Relaxed point defects in La2Hf2O7 (Fd-3m)

Each is one defect in a periodic cell, named by the atoms that it adds and removes. Nearby atoms may have rearranged, and its site needn't be the most stable one. Unless it was free, the lattice is the bulk crystal's, which may come from another functional.

One interstitial P atom (Hf16La16O56P, atomic moments summing to 0.8 μB), loosely relaxed in r2SCAN:
89
Lattice="0 10.7741 0 -10.7741 0 0 0 0 10.7741" pbc="T T T"
La -10.723 0.009 0.001
La -8.075 2.721 0.01
La -5.389 5.433 0
La -2.666 8.079 0.016
O -1.357 4.062 0.455
O -6.72 9.441 0.804
O -6.22 1.338 1.327
O -4.088 3.772 1.329
O -7.233 6.732 1.328
O -9.43 8.933 1.328
O -4.048 9.934 1.329
O -1.564 1.303 1.39
O -9.386 1.372 1.373
O -9.459 4.568 1.358
O -0.814 6.706 1.355
O -4.014 6.756 1.372
P -2.84 2.452 1.944
O -6.751 3.994 1.904
O -1.4 9.403 1.909
Hf -5.427 2.595 2.735
Hf -8.067 5.391 2.681
La -2.659 5.374 2.724
Hf -10.771 8.094 2.683
La -5.393 8.065 2.695
La -8.075 10.764 2.69
La -10.734 2.737 2.752
Hf -2.799 10.711 2.753
O -9.413 6.748 3.564
O -4.255 1.144 3.91
O -6.833 1.847 3.991
O -4.55 3.973 4.039
O -8.915 4.073 4.044
O -6.715 6.262 4.018
O -1.316 7.25 4.042
O -3.566 9.328 4.005
O -9.897 9.446 4.022
O -6.732 9.422 4.043
O -1.431 0.817 4.069
O -1.262 4.124 4.209
O -9.482 1.388 4.501
O -4.002 6.681 4.495
La -2.747 2.637 5.287
La -10.695 5.483 5.344
Hf -0.018 0.007 5.37
Hf -8.106 2.705 5.371
Hf -5.375 5.373 5.363
La -8.071 8.095 5.388
Hf -2.684 8.051 5.37
La -5.43 10.727 5.492
O -6.726 4.024 6.22
O -1.364 9.431 6.226
O -7.273 1.341 6.713
O -0.793 1.389 6.684
O -9.45 3.577 6.699
O -3.991 4.596 6.666
O -6.203 6.727 6.722
O -1.809 6.714 6.693
O -4.047 8.89 6.714
O -9.434 9.953 6.726
O -4.033 1.358 6.784
O -9.382 6.784 6.764
O -6.76 9.403 7.285
O -1.397 3.996 7.612
Hf -10.704 2.69 8.05
La -5.455 2.708 8.023
Hf -2.701 5.468 8.038
La -2.683 10.721 8.036
Hf -8.092 0.004 8.09
La -8.07 5.409 8.099
La -10.753 8.102 8.101
Hf -5.383 8.072 8.089
O -9.401 1.351 8.988
O -4.032 6.771 8.984
O -1.302 1.68 9.334
O -3.743 4.108 9.308
O -6.714 0.87 9.4
O -9.805 4.054 9.406
O -6.73 4.062 9.44
O -1.333 6.362 9.4
O -6.729 7.231 9.424
O -8.934 9.436 9.426
O -1.326 9.439 9.449
O -4.517 9.452 9.399
O -4.026 1.375 9.828
O -9.401 6.763 9.858
Hf -2.641 2.796 10.286
Hf -5.365 0.021 10.738
Hf -10.746 5.42 10.709
Hf -8.066 8.097 10.763

One interstitial P atom (Hf16La16O56P, charge +2, atomic moments summing to 0.6 μB), loosely relaxed in r2SCAN:
89
Lattice="0 10.7741 0 -10.7741 0 0 0 0 10.7741" pbc="T T T"
Hf -2.685 2.713 0.018
Hf -10.718 5.439 0.035
Hf -8.096 8.045 0.037
O -6.683 9.393 0.833
O -1.356 4.093 0.861
O -3.92 6.907 1.173
O -9.419 1.347 1.346
O -6.315 1.333 1.295
O -9.415 4.321 1.281
O -0.945 6.766 1.313
O -9.403 9.021 1.345
O -4.033 10.034 1.344
O -1.822 1.359 1.356
O -4.075 3.456 1.406
O -7.202 6.69 1.391
O -1.304 9.43 1.825
O -6.661 4.145 2.165
Hf -8.454 5.502 2.579
La -2.613 5.495 2.584
Hf -10.717 8.045 2.64
La -5.278 8.221 2.56
Hf -5.344 2.377 2.653
La -0.025 2.671 2.693
La -8.135 10.748 2.714
Hf -2.612 10.745 2.684
P -5.666 5.159 2.92
O -3.992 1.324 3.62
O -9.416 6.798 3.762
O -4.923 4.136 3.943
O -6.661 5.917 3.935
O -1.328 0.862 4.049
O -6.73 1.784 4.028
O -9.023 4.073 4.005
O -1.426 4.057 4.023
O -1.356 7.222 3.985
O -9.923 9.438 4.022
O -6.71 9.379 4.023
O -3.517 9.387 3.984
O -9.422 1.352 4.54
O -4.075 6.671 4.617
Hf -8.095 2.714 5.363
La -0.029 5.384 5.408
Hf -2.685 8.061 5.365
La -8.145 8.196 5.446
La -5.397 10.74 5.426
Hf -10.769 10.759 5.374
La -2.553 2.615 5.466
Hf -5.344 5.426 5.702
O -1.348 9.424 6.205
O -6.73 4.05 6.296
O -0.849 1.348 6.73
O -7.262 1.36 6.716
O -4.046 1.352 6.726
O -9.422 3.532 6.726
O -9.419 6.729 6.737
O -1.822 6.721 6.719
O -6.316 6.782 6.747
O -4.05 8.933 6.704
O -9.418 9.906 6.722
O -3.992 4.46 6.755
O -1.327 4.031 7.221
O -6.726 9.458 7.225
Hf -8.082 0.001 8.078
La -2.677 0.02 8.058
Hf -10.768 2.704 8.094
La -5.398 2.656 8.113
La -8.129 5.362 8.109
Hf -2.612 5.396 8.11
La -10.748 8.085 8.07
Hf -5.38 8.137 8.091
O -4.035 6.733 8.818
O -9.418 1.355 8.944
O -6.725 0.857 9.394
O -1.348 1.875 9.429
O -9.922 4.057 9.414
O -1.304 6.257 9.424
O -8.891 9.422 9.432
O -4.504 9.45 9.403
O -1.281 9.499 9.355
O -6.709 4.058 9.482
O -3.516 4.095 9.467
O -6.681 7.254 9.464
O -9.402 6.734 9.836
O -4.048 1.374 9.914
La -5.278 5.52 10.632
La -8.145 2.631 10.658
La -2.584 8.137 10.719
Hf -5.38 10.763 10.715
La -10.745 0.013 10.769

One interstitial P atom (Hf16La16O56P, charge +4, atomic moments summing to 0.7 μB), loosely relaxed in r2SCAN:
89
Lattice="0 10.7741 0 -10.7741 0 0 0 0 10.7741" pbc="T T T"
Hf -2.699 2.701 0.005
Hf -8.072 8.073 0.005
O -1.371 4.086 0.835
O -6.689 9.402 0.838
O -9.432 1.343 1.337
O -6.318 1.327 1.283
O -9.447 4.457 1.283
O -0.751 6.732 1.348
O -3.971 6.801 1.28
O -4.042 10.023 1.349
O -1.835 1.364 1.362
O -4.095 3.488 1.397
O -7.286 6.678 1.397
O -9.409 8.939 1.362
O -1.346 9.427 1.799
O -6.602 4.171 2.147
Hf -5.315 2.333 2.62
Hf -8.439 5.459 2.621
La -2.486 5.487 2.593
La -5.284 8.285 2.595
La -0.028 2.645 2.701
Hf -0.012 8.148 2.691
La -8.128 10.745 2.697
Hf -2.625 10.761 2.691
P -5.671 5.101 2.977
O -3.976 1.328 3.625
O -9.445 6.798 3.625
O -4.841 4.172 3.907
O -6.6 5.933 3.906
O -1.316 0.856 4.039
O -6.704 1.834 4.01
O -1.381 4.04 4.043
O -8.939 4.068 4.01
O -1.371 7.249 3.994
O -6.734 9.392 4.043
O -3.523 9.403 3.995
O -9.917 9.458 4.039
O -9.415 1.359 4.537
O -4.092 6.68 4.588
Hf -10.77 0.003 5.391
Hf -8.074 2.699 5.379
La -0.028 5.379 5.435
Hf -2.698 8.075 5.379
La -5.395 10.748 5.435
La -2.543 2.609 5.471
La -8.168 8.228 5.474
Hf -5.314 5.459 5.745
O -6.705 4.07 6.248
O -1.348 9.425 6.218
O -4.031 1.346 6.732
O -0.858 1.349 6.73
O -7.238 1.359 6.721
O -9.415 3.535 6.721
O -9.427 6.739 6.731
O -1.835 6.717 6.715
O -4.055 8.94 6.715
O -9.424 9.916 6.729
O -3.977 4.456 6.752
O -6.316 6.796 6.752
O -1.316 4.041 7.227
O -6.732 9.458 7.227
Hf -8.086 0.002 8.078
La -2.675 0.008 8.07
La -5.394 2.643 8.106
Hf -10.771 2.687 8.077
La -8.131 5.38 8.106
Hf -2.625 5.389 8.093
La -10.76 8.094 8.068
Hf -5.384 8.149 8.093
O -4.042 6.731 8.829
O -9.425 1.348 8.935
O -6.734 0.856 9.398
O -1.35 1.866 9.429
O -9.917 4.04 9.396
O -1.345 6.281 9.426
O -8.909 9.424 9.429
O -4.492 9.428 9.427
O -1.322 9.447 9.401
O -6.735 4.039 9.465
O -3.524 4.085 9.452
O -6.686 7.251 9.453
O -4.056 1.364 9.912
O -9.409 6.717 9.911
La -8.172 2.604 10.628
La -5.285 5.489 10.568
Hf -0.013 5.389 10.705
La -2.639 8.136 10.719
Hf -5.385 10.76 10.706
La -10.768 0.009 10.753

One interstitial N atom (Hf16La16NO56, charge -3), relaxed in r2SCAN:
89
Lattice="0 10.7741 0 -10.7741 0 0 0 0 10.7741" pbc="T T T"
La -10.769 0.003 0.002
Hf -5.4 0.028 0.024
La -8.066 2.709 0.001
Hf -2.722 2.705 0.023
Hf -10.747 5.375 0.024
La -5.401 5.371 0.002
Hf -8.069 8.052 0.023
La -2.698 8.077 0.002
O -1.347 4.039 0.849
O -6.734 9.426 0.849
O -9.438 1.334 1.33
O -1.865 1.336 1.333
O -4.029 6.744 1.329
O -0.835 6.743 1.333
O -9.437 8.91 1.332
O -4.03 9.938 1.332
O -6.253 1.367 1.363
O -4.063 3.564 1.363
O -9.407 4.519 1.363
O -7.213 6.711 1.363
O -6.735 4.039 1.5
O -1.347 9.427 1.862
La -8.066 0.005 2.707
Hf -2.723 0.027 2.702
La -10.768 2.707 2.704
La -2.701 5.368 2.704
Hf -10.747 8.052 2.702
La -5.402 8.073 2.703
Hf -5.519 2.825 2.82
Hf -7.949 5.256 2.819
O -4.063 1.367 3.552
O -9.406 6.711 3.551
O -1.348 0.85 4.037
O -6.734 1.506 4.035
O -9.27 4.04 4.035
N -6.733 4.043 4.038
O -4.197 4.038 4.036
O -1.344 4.04 4.039
O -6.735 6.578 4.035
O -1.346 7.232 4.037
O -9.923 9.427 4.035
O -6.733 9.427 4.038
O -3.543 9.427 4.037
O -9.406 1.367 4.513
O -4.061 6.711 4.512
Hf -7.95 2.824 5.253
Hf -5.516 5.258 5.254
Hf -10.747 0.027 5.372
La -5.402 0.007 5.366
La -2.699 2.71 5.368
La -10.768 5.373 5.369
La -8.064 8.074 5.368
Hf -2.721 8.052 5.371
O -1.347 9.427 6.219
O -6.734 4.04 6.573
O -4.029 1.335 6.737
O -0.834 1.338 6.739
O -7.213 1.368 6.706
O -9.406 3.561 6.707
O -4.062 4.52 6.708
O -9.439 6.745 6.739
O -6.256 6.713 6.708
O -1.864 6.743 6.739
O -4.032 8.91 6.738
O -9.436 9.939 6.738
O -1.347 4.041 7.23
O -6.734 9.427 7.229
Hf -8.069 0.027 8.048
Hf -10.746 2.705 8.048
Hf -5.398 8.054 8.05
La -2.7 0.005 8.072
La -5.402 2.708 8.068
La -8.065 5.371 8.07
Hf -2.721 5.376 8.05
La -10.769 8.077 8.071
O -9.437 1.337 8.905
O -4.031 6.743 8.906
O -6.734 0.85 9.423
O -1.347 1.866 9.424
O -9.923 4.04 9.424
O -6.733 4.04 9.423
O -3.543 4.041 9.423
O -1.347 6.22 9.423
O -6.734 7.232 9.422
O -8.911 9.427 9.422
O -4.552 9.427 9.422
O -1.345 9.428 9.425
O -4.031 1.337 9.935
O -9.437 6.742 9.935

One interstitial N atom (Hf16La16NO56, charge +1, atomic moments summing to 1.6 μB), loosely relaxed in r2SCAN:
89
Lattice="0 10.7741 0 -10.7741 0 0 0 0 10.7741" pbc="T T T"
Hf -5.379 0.007 0.003
La -8.06 2.74 0.033
O -1.29 3.998 0.843
O -6.731 9.464 0.845
O -1.846 1.318 1.316
O -9.324 4.615 1.302
O -4.006 6.75 1.331
O -7.065 6.82 1.266
O -9.407 8.925 1.329
O -9.438 1.365 1.358
O -6.241 1.362 1.372
O -3.976 3.524 1.366
O -0.847 6.715 1.363
O -4.031 9.914 1.354
O -6.625 4.112 1.753
O -1.325 9.416 1.834
Hf -7.931 5.579 2.495
La -0.214 2.591 2.609
La -8.055 0.038 2.724
Hf -5.35 2.695 2.697
La -2.697 5.39 2.693
Hf -10.74 8.078 2.682
La -5.323 8.135 2.669
Hf -2.678 10.749 2.681
O -3.98 1.359 3.517
O -9.323 6.769 3.456
N -8.376 3.767 3.772
O -1.297 0.838 3.998
O -4.533 4.039 4.044
O -9.544 4.141 4.042
O -6.692 6.244 4.003
O -9.91 9.422 4.045
O -6.716 9.418 4.037
O -3.531 9.432 4.039
O -6.628 1.77 4.115
O -1.409 4.04 4.053
O -1.303 7.241 4.082
O -4.004 6.733 4.539
O -9.341 1.326 4.603
La -8.069 8.045 5.347
Hf -10.74 0.002 5.398
La -2.72 2.686 5.385
Hf -5.36 5.386 5.385
Hf -2.688 8.108 5.394
La -5.332 10.716 5.408
La -0.234 5.481 5.524
Hf -7.93 2.503 5.573
O -6.698 4.009 6.257
O -1.326 9.434 6.251
O -4.018 1.327 6.746
O -0.851 1.363 6.715
O -9.359 3.487 6.717
O -4.012 4.536 6.735
O -9.441 6.724 6.715
O -6.228 6.721 6.718
O -4.027 8.94 6.731
O -7.069 1.272 6.816
O -1.876 6.762 6.765
O -9.406 9.933 6.753
O -1.317 4.08 7.249
O -6.729 9.401 7.239
La -8.066 5.371 8.048
La -2.655 0.001 8.081
Hf -10.74 2.688 8.068
La -5.327 2.665 8.136
Hf -2.698 5.397 8.112
La -10.725 8.1 8.096
Hf -5.381 8.083 8.078
Hf -8.053 10.737 8.122
O -9.404 1.338 8.901
O -4.031 6.735 8.937
O -1.322 1.842 9.413
O -9.908 4.049 9.41
O -6.713 4.046 9.414
O -3.535 4.042 9.436
O -1.335 6.248 9.438
O -6.737 7.246 9.392
O -8.935 9.438 9.431
O -4.534 9.432 9.429
O -1.31 9.431 9.425
O -6.731 0.847 9.463
O -4.027 1.357 9.916
O -9.41 6.761 9.929
La -5.32 5.404 10.723
Hf -8.058 8.127 10.733
Hf -2.675 2.686 10.752
Hf -10.739 5.398 10.769
La -2.648 8.087 10.768
La -10.736 10.763 10.76

One interstitial N atom (Hf16La16NO56, charge +3), loosely relaxed in r2SCAN:
89
Lattice="0 10.7741 0 -10.7741 0 0 0 0 10.7741" pbc="T T T"
La -0.001 0 0.002
O -1.356 4.065 0.849
O -6.709 9.418 0.851
O -9.427 1.348 1.336
O -6.309 1.383 1.285
O -9.389 4.463 1.285
O -3.953 6.817 1.263
O -1.834 1.346 1.351
O -4.064 3.473 1.362
O -7.301 6.709 1.364
O -0.77 6.71 1.369
O -9.427 8.939 1.351
O -4.062 10.002 1.369
O -1.353 9.42 1.837
O -6.524 4.249 2.239
Hf -5.333 2.439 2.638
Hf -8.335 5.439 2.639
La -2.603 5.452 2.629
La -5.317 8.166 2.63
La -0.016 2.665 2.695
Hf -0.007 8.12 2.693
La -8.11 10.757 2.689
Hf -2.652 10.766 2.693
N -5.65 5.123 2.952
O -3.978 1.387 3.615
O -9.386 6.795 3.616
O -4.927 4.254 3.825
O -6.52 5.845 3.826
O -1.321 0.857 4.04
O -6.71 1.798 4.018
O -1.393 4.048 4.034
O -8.976 4.062 4.019
O -1.354 7.234 4.016
O -6.725 9.381 4.034
O -3.539 9.42 4.016
O -9.915 9.452 4.041
O -9.415 1.358 4.542
O -4.06 6.715 4.6
Hf -10.769 0.005 5.382
Hf -8.068 2.705 5.372
La -0.017 5.385 5.415
Hf -2.692 8.081 5.389
La -5.387 10.758 5.417
La -2.525 2.603 5.477
La -8.174 8.243 5.48
Hf -5.331 5.441 5.638
O -1.339 9.435 6.229
O -6.711 4.062 6.28
O -4.036 1.35 6.733
O -7.243 1.358 6.72
O -0.855 1.357 6.724
O -9.414 3.53 6.72
O -3.978 4.464 6.69
O -9.427 6.735 6.731
O -1.833 6.728 6.733
O -6.308 6.795 6.691
O -4.044 8.941 6.734
O -9.416 9.919 6.723
O -1.321 4.039 7.227
O -6.734 9.452 7.226
Hf -8.075 0.005 8.076
La -2.696 0.001 8.078
Hf -10.768 2.698 8.076
La -5.39 2.668 8.101
La -8.106 5.387 8.097
Hf -2.653 5.387 8.087
La -10.77 8.075 8.077
Hf -5.386 8.12 8.086
O -4.062 6.71 8.849
O -9.418 1.355 8.932
O -6.734 0.857 9.403
O -1.339 1.856 9.42
O -9.915 4.04 9.402
O -3.54 4.063 9.433
O -1.355 6.248 9.434
O -6.71 7.235 9.433
O -8.918 9.434 9.42
O -4.525 9.418 9.433
O -1.318 9.453 9.398
O -6.724 4.052 9.48
O -4.045 1.346 9.91
O -9.428 6.728 9.909
La -8.171 2.603 10.604
Hf -0.009 5.387 10.732
La -5.321 5.455 10.691
La -2.653 8.125 10.73
Hf -5.386 10.763 10.733
Hf -2.693 2.691 10.772
Hf -8.082 8.08 10.772

One interstitial N atom (Hf16La16NO56, charge -2, atomic moments summing to 0.8 μB), loosely relaxed in r2SCAN:
89
Lattice="0 10.7741 0 -10.7741 0 0 0 0 10.7741" pbc="T T T"
Hf -5.393 0.014 0.022
Hf -2.709 2.701 0.011
Hf -10.761 5.379 0.01
Hf -8.074 8.064 0.023
La -2.697 8.091 0.005
La -10.768 10.768 0.006
O -1.347 4.04 0.853
O -6.733 9.427 0.863
O -9.433 1.332 1.337
O -1.868 1.336 1.333
O -4.034 6.746 1.337
O -0.832 6.744 1.333
O -9.433 8.937 1.336
O -4.034 9.912 1.336
O -6.226 1.365 1.368
O -4.051 3.582 1.352
O -9.418 4.501 1.351
O -7.242 6.712 1.368
O -6.735 4.038 1.494
O -1.345 9.428 1.855
La -8.063 0.023 2.707
Hf -2.72 0.016 2.696
La -0.009 2.695 2.7
Hf -5.45 2.83 2.748
Hf -8.018 5.247 2.748
La -2.682 5.384 2.705
Hf -10.747 8.063 2.696
La -5.407 8.056 2.706
O -4.067 1.367 3.518
O -9.401 6.711 3.517
O -1.347 0.842 4.038
O -6.732 1.672 4.036
O -9.271 4.04 4.036
N -6.733 4.041 4.038
O -4.196 4.038 4.037
O -1.343 4.04 4.042
O -6.735 6.41 4.037
O -1.345 7.241 4.038
O -9.91 9.425 4.038
O -6.735 9.425 4.039
O -3.556 9.429 4.037
O -9.401 1.364 4.541
O -4.066 6.714 4.539
Hf -8.021 2.829 5.322
Hf -5.447 5.251 5.322
Hf -10.748 0.015 5.377
La -5.406 0.022 5.365
La -2.684 2.696 5.371
La -0.006 5.387 5.374
La -8.064 8.054 5.366
Hf -2.719 8.066 5.376
O -1.347 9.427 6.228
O -6.734 4.039 6.573
O -4.035 1.331 6.729
O -0.831 1.336 6.739
O -7.245 1.365 6.702
O -9.419 3.578 6.719
O -4.049 4.503 6.719
O -9.434 6.749 6.731
O -6.224 6.715 6.704
O -1.868 6.744 6.739
O -4.035 8.936 6.735
O -9.433 9.914 6.735
O -1.347 4.041 7.226
O -6.733 9.427 7.213
Hf -8.073 0.015 8.051
Hf -10.76 2.701 8.062
La -5.398 2.693 8.08
La -8.07 5.388 8.079
Hf -2.708 5.379 8.064
La -10.765 8.084 8.073
Hf -5.394 8.065 8.051
La -2.705 10.768 8.076
O -9.437 1.336 8.899
O -4.031 6.744 8.902
O -6.733 0.843 9.423
O -1.347 1.872 9.424
O -9.919 4.041 9.423
O -6.735 4.04 9.42
O -3.547 4.041 9.424
O -1.347 6.215 9.424
O -6.735 7.239 9.423
O -8.916 9.427 9.424
O -4.548 9.427 9.423
O -1.344 9.428 9.425
O -4.033 1.339 9.941
O -9.435 6.742 9.94
La -8.072 2.692 10.759
La -5.399 5.387 10.759

One interstitial N atom (Hf16La16NO56, atomic moments summing to 0.8 μB), loosely relaxed in r2SCAN:
89
Lattice="0 10.7741 0 -10.7741 0 0 0 0 10.7741" pbc="T T T"
La -8.058 2.728 0.021
O -6.727 9.445 0.846
O -1.323 4.024 0.857
O -1.816 1.336 1.335
O -6.257 1.354 1.344
O -9.372 4.569 1.309
O -4.01 6.739 1.329
O -7.11 6.777 1.293
O -9.413 8.91 1.329
O -4.025 9.93 1.337
O -9.426 1.362 1.356
O -4.004 3.506 1.368
O -0.861 6.72 1.356
O -6.666 4.077 1.682
O -1.332 9.427 1.828
La -0.123 2.641 2.641
Hf -8.029 5.512 2.562
La -8.052 0.022 2.721
Hf -5.412 2.696 2.687
La -2.694 5.393 2.686
Hf -10.759 8.087 2.68
La -5.363 8.095 2.691
Hf -2.689 10.766 2.682
O -4.003 1.373 3.505
O -9.366 6.774 3.495
O -1.326 0.86 4.018
O -9.286 4.047 4.037
O -4.611 4.032 4.038
O -1.382 4.041 4.04
O -6.658 6.404 3.995
O -9.932 9.431 4.033
O -6.72 9.424 4.043
O -3.517 9.422 4.034
O -6.67 1.684 4.074
N -7.91 4.057 4.051
O -1.316 7.221 4.056
O -9.382 1.32 4.56
O -3.994 6.699 4.56
La -2.71 2.696 5.38
Hf -5.406 5.382 5.378
La -0.127 5.435 5.447
La -8.058 8.049 5.354
Hf -2.685 8.081 5.39
Hf -10.763 10.769 5.391
La -5.358 10.754 5.384
Hf -8.031 2.567 5.507
O -1.334 9.428 6.249
O -6.661 3.998 6.399
O -4.013 1.342 6.733
O -0.863 1.356 6.722
O -3.997 4.568 6.699
O -9.429 6.718 6.717
O -6.256 6.724 6.722
O -1.816 6.744 6.743
O -4.024 8.917 6.73
O -9.414 9.943 6.739
O -7.111 1.299 6.772
O -9.373 3.506 6.762
O -1.316 4.063 7.224
O -6.726 9.408 7.229
Hf -10.758 2.686 8.082
La -5.357 2.695 8.096
La -8.053 5.359 8.053
Hf -2.688 5.392 8.081
La -10.734 8.084 8.085
Hf -5.381 8.074 8.071
Hf -8.054 10.75 8.096
La -2.674 10.772 8.077
O -9.412 1.335 8.903
O -4.025 6.734 8.915
O -6.726 0.852 9.438
O -1.328 1.83 9.425
O -9.933 4.039 9.424
O -6.721 4.039 9.421
O -3.516 4.04 9.425
O -1.334 6.251 9.427
O -6.728 7.233 9.403
O -8.917 9.428 9.422
O -4.54 9.424 9.424
O -1.314 9.433 9.424
O -4.022 1.344 9.925
O -9.416 6.746 9.938
Hf -8.053 8.101 10.746
Hf -5.38 0.005 10.772
Hf -2.685 2.686 10.767
Hf -10.761 5.392 10.764
La -5.363 5.378 10.753
La -2.675 8.092 10.758
La -10.736 10.771 10.771

One interstitial N atom (Hf16La16NO56, charge +2, atomic moments summing to 0.8 μB), loosely relaxed in r2SCAN:
89
Lattice="0 10.7741 0 -10.7741 0 0 0 0 10.7741" pbc="T T T"
O -1.354 4.057 0.849
O -6.716 9.42 0.849
O -1.832 1.345 1.348
O -9.422 1.35 1.335
O -6.279 1.359 1.309
O -9.418 4.492 1.307
O -3.967 6.805 1.276
O -9.428 8.943 1.348
O -4.05 3.488 1.353
O -7.288 6.724 1.353
O -0.803 6.727 1.353
O -4.047 9.97 1.353
O -1.345 9.428 1.835
O -6.636 4.141 1.999
Hf -5.345 2.505 2.657
La -0.013 2.676 2.686
Hf -8.273 5.426 2.652
La -2.654 5.42 2.658
La -5.352 8.122 2.654
Hf -0.01 8.106 2.687
La -8.096 10.762 2.688
Hf -2.667 10.762 2.687
N -5.664 5.106 2.969
O -4.003 1.353 3.587
O -9.417 6.771 3.588
O -4.677 4.131 3.947
O -6.634 6.076 3.934
O -1.331 0.856 4.039
O -6.717 1.822 4.023
O -1.369 4.045 4.038
O -8.953 4.056 4.022
O -1.353 7.236 4.024
O -9.916 9.442 4.04
O -6.726 9.404 4.036
O -3.537 9.419 4.023
O -9.417 1.355 4.534
O -4.047 6.726 4.586
Hf -10.767 0.007 5.379
Hf -8.073 2.7 5.376
La -0.012 5.391 5.406
Hf -2.689 8.085 5.39
La -5.381 10.761 5.405
La -2.561 2.623 5.455
La -8.146 8.213 5.453
Hf -5.343 5.423 5.572
O -1.337 9.437 6.234
O -6.716 4.056 6.253
O -4.03 1.346 6.73
O -7.235 1.355 6.722
O -0.854 1.362 6.718
O -9.417 3.539 6.722
O -4.002 4.492 6.723
O -9.427 6.747 6.73
O -1.83 6.731 6.733
O -6.278 6.771 6.718
O -4.043 8.944 6.733
O -9.41 9.917 6.716
O -1.331 4.041 7.227
O -6.734 9.441 7.227
Hf -8.071 0.008 8.073
Hf -10.766 2.702 8.073
La -5.382 2.675 8.087
La -8.097 5.391 8.086
Hf -2.666 5.393 8.092
Hf -5.381 8.106 8.09
La -0.007 8.09 8.083
La -2.686 10.772 8.084
O -9.411 1.363 8.93
O -4.048 6.726 8.877
O -6.733 0.858 9.413
O -1.337 1.853 9.418
O -9.916 4.042 9.411
O -6.725 4.048 9.448
O -3.538 4.057 9.434
O -1.347 6.25 9.427
O -6.718 7.236 9.432
O -8.923 9.437 9.417
O -4.527 9.428 9.426
O -1.321 9.455 9.409
O -4.042 1.347 9.907
O -9.428 6.732 9.906
La -8.149 2.625 10.638
La -5.346 5.428 10.734
Hf -0.012 5.393 10.747
La -2.658 8.116 10.737
Hf -5.38 10.763 10.748
La -10.772 0.003 10.77
Hf -2.689 2.691 10.77
Hf -8.083 8.085 10.769

One interstitial Co atom (CoHf16La16O56, charge +3, atomic moments summing to 1.9 μB), loosely relaxed in r2SCAN:
89
Lattice="0 10.7741 0 -10.7741 0 0 0 0 10.7741" pbc="T T T"
Hf -2.661 2.699 0.004
Hf -8.075 8.116 0.005
La -0.024 10.748 0.015
O -1.263 4.042 0.826
O -6.733 9.513 0.826
O -9.436 1.338 1.314
O -1.809 1.334 1.335
O -6.266 1.467 1.278
O -9.306 4.51 1.28
O -0.77 6.731 1.328
O -9.441 8.972 1.337
O -4.045 9.996 1.326
O -3.957 3.476 1.395
O -7.306 6.828 1.405
O -4.23 6.549 1.595
O -1.374 9.401 1.839
O -6.392 4.385 2.099
La -2.363 5.422 2.585
La -5.368 8.409 2.586
La -8.117 0.041 2.704
Hf -2.652 0.02 2.69
Hf -5.318 2.589 2.681
La -10.739 2.656 2.701
Hf -8.187 5.458 2.685
Hf -10.755 8.126 2.691
Co -5.243 5.529 3.025
O -4.008 1.355 3.589
O -9.421 6.767 3.594
O -1.325 0.864 4.026
O -6.731 1.851 4.007
O -8.928 4.047 4.012
O -1.359 7.225 3.996
O -3.559 9.419 3.998
O -9.908 9.451 4.028
O -1.308 4.018 4.056
O -4.616 4.086 4.059
O -6.686 6.16 4.06
O -6.762 9.468 4.058
O -4.162 6.609 4.333
O -9.425 1.351 4.523
La -5.413 0.007 5.436
Hf -0.003 0 5.372
Hf -8.081 2.692 5.365
La -2.632 2.661 5.41
La -10.759 5.358 5.438
La -8.122 8.147 5.408
Hf -2.69 8.087 5.355
Hf -5.404 5.371 5.659
O -1.375 9.404 6.159
O -6.742 4.032 6.289
O -7.241 1.331 6.701
O -4.025 1.339 6.737
O -0.874 1.339 6.712
O -9.44 3.537 6.702
O -9.431 6.749 6.746
O -1.908 6.715 6.695
O -4.067 8.868 6.694
O -9.438 9.902 6.712
O -4.033 4.505 6.806
O -6.267 6.739 6.812
O -1.342 4.046 7.24
O -6.734 9.429 7.243
La -2.681 0.016 8.092
La -5.378 2.657 8.101
Hf -0.012 2.681 8.051
La -8.106 5.4 8.116
Hf -2.645 5.401 8.112
La -10.766 8.09 8.098
Hf -5.376 8.127 8.115
Hf -8.098 10.762 8.053
O -9.421 1.355 8.906
O -4.004 6.77 8.977
O -6.737 0.859 9.381
O -1.341 1.814 9.405
O -9.913 4.038 9.382
O -6.742 4.024 9.44
O -1.316 6.257 9.435
O -8.965 9.435 9.407
O -4.515 9.456 9.438
O -3.526 4.085 9.471
O -6.688 7.248 9.478
O -1.412 9.367 9.472
O -4.031 1.382 9.881
O -9.392 6.745 9.883
La -8.175 2.601 10.603
La -5.35 5.405 10.629
Hf -5.388 0.074 10.726
Hf -10.703 5.386 10.726
La -2.718 8.072 10.765
